Relaxed point defects in InCrRuRh2As12 (P-1)

Each is one defect in a periodic cell, named by the atoms that it adds and removes. Nearby atoms may have rearranged, and its site needn't be the most stable one. Unless it was free, the lattice is the bulk crystal's, which may come from another functional.

One interstitial H atom (As12CrHInRh2Ru, net moment 2.3 μB), relaxed in r2SCAN with the lattice free:
18
Lattice="-2.4898 -3.5142 -6.0566 2.4888 3.5205 -6.0603 2.5181 -7.0553 0.0041" pbc="T T T"
In 0.025 -0.066 -11.878
As 1.602 -4.748 -10.07
Ru -1.151 -1.731 -9.074
As 1.131 -0.692 -9.107
As 0.151 -3.695 -8.235
H -1.687 -2.506 -7.774
As 2.687 -1.754 -7.32
As 1.169 -7.476 -6.96
As 2.669 -5.396 -6.952
Rh -1.115 -6.982 -6.095
Rh 1.381 -3.472 -6.096
As 0.077 -1.548 -5.253
As 1.586 0.569 -5.205
As 0.08 -5.19 -4.87
As 2.619 -3.274 -3.949
As 1.578 -6.263 -3.093
Cr -1.132 -1.711 -3.078
As 1.138 -2.177 -2.121
